Relaxed structures: Ca0.5Pb0.5TiO3/NaSbO3 on LSAT(001)

Each layer is strained to the substrate's lattice, and an alloy is one ordered cell. In a superlattice, the layers' middles were held while the interfaces relaxed.

A superlattice of the two layers (Ca5Na13O72Pb6Sb13Ti11), relaxed in r2SCAN:
120
Lattice="5.463 0 0 0 5.463 0 0 0 46.3394" pbc="T T T"
O 4.215 3.991 0.247
O 3.868 1.18 0.349
O 2.446 2.886 1.942
Pb 5.43 2.603 1.968
Ca 2.763 5.301 2.01
O 0.324 5.457 1.96
O 3.9 1.215 3.652
O 4.178 4.02 3.773
Ti 2.757 2.664 3.929
Ti 0.055 5.405 3.874
O 1.229 1.517 4.042
O 1.535 4.295 4.169
O 2.947 2.568 5.848
Ca 2.782 0.065 5.86
O 5.164 0.11 5.858
Pb 0.043 2.749 5.861
O 1.55 4.281 7.526
O 1.238 1.493 7.694
Ti 0 0 7.796
Ti 2.732 2.732 7.796
O 4.225 3.97 7.899
O 3.913 1.182 8.067
Pb 5.433 2.673 9.745
O 2.513 2.912 9.745
O 0.299 5.368 9.745
Ca 2.713 5.356 9.745
O 3.913 1.182 11.424
O 4.225 3.97 11.592
Ti 0 0 11.695
Ti 2.732 2.732 11.695
O 1.238 1.493 11.797
O 1.55 4.281 11.965
Ca 2.75 0.107 13.644
O 5.164 0.095 13.644
O 2.95 2.551 13.644
Pb 0.03 2.79 13.644
O 1.528 4.306 15.313
O 1.202 1.527 15.461
Ti 2.767 2.682 15.59
Ti 0.047 5.428 15.57
O 4.191 3.999 15.699
O 3.879 1.195 15.852
Pb 5.462 2.625 17.52
O 2.482 2.896 17.523
Ca 2.767 5.302 17.544
O 0.298 5.427 17.52
O 3.938 1.268 19.18
O 4.141 4.05 19.303
Ti 2.761 2.677 19.44
Ti 0.048 5.405 19.451
O 1.224 1.502 19.556
O 1.454 4.243 19.664
Na 2.757 0.047 21.225
Pb 0.035 2.748 21.285
O 2.964 2.597 21.447
O 5.124 0.084 21.456
O 1.63 4.357 23.037
O 1.111 1.624 23.206
Sb 2.738 2.727 23.393
Sb 0.002 5.458 23.385
O 3.871 1.146 23.743
O 4.355 3.851 23.668
O 0.471 0.072 25.299
Na 5.441 2.533 25.305
O 2.276 2.899 25.301
Na 2.762 5.28 25.297
O 3.861 1.136 26.856
O 4.343 3.863 26.868
Sb 2.738 2.736 27.208
Sb 0.001 5.46 27.207
O 1.128 1.598 27.528
O 1.607 4.326 27.565
Na 2.693 0.203 29.116
O 3.22 2.6 29.112
Na 0.043 2.929 29.108
O 4.976 5.344 29.111
O 1.126 1.596 30.672
O 1.606 4.328 30.672
Sb 0 0 31.017
Sb 2.732 2.732 31.017
O 3.857 1.135 31.361
O 4.337 3.867 31.361
O 0.48 0.123 32.932
Na 5.423 2.534 32.932
O 2.251 2.854 32.932
Na 2.771 5.265 32.932
O 3.857 1.135 34.503
O 4.337 3.867 34.503
Sb 0 0 34.847
Sb 2.732 2.732 34.847
O 1.126 1.596 35.192
O 1.606 4.328 35.192
Na 2.692 0.198 36.763
O 3.212 2.609 36.763
Na 0.04 2.929 36.763
O 4.983 5.34 36.763
O 1.127 1.595 38.329
O 1.604 4.327 38.324
Sb 0.001 0 38.675
Sb 2.731 2.732 38.673
O 3.858 1.137 39.02
O 4.335 3.868 39.021
O 0.485 0.117 40.588
Na 5.419 2.533 40.593
O 2.245 2.864 40.581
Na 2.773 5.263 40.587
O 3.856 1.135 42.146
O 4.337 3.863 42.173
Sb 0.001 0 42.5
Sb 2.727 2.726 42.489
O 1.12 1.607 42.833
O 1.61 4.328 42.857
O 3.189 2.599 44.402
Na 0.031 2.905 44.437
O 5.065 5.405 44.419
Na 2.717 0.145 44.468
O 1.136 1.575 46.12
O 1.533 4.305 46.101
Sb 2.718 2.733 46.303
Ti 0.007 5.454 46.256
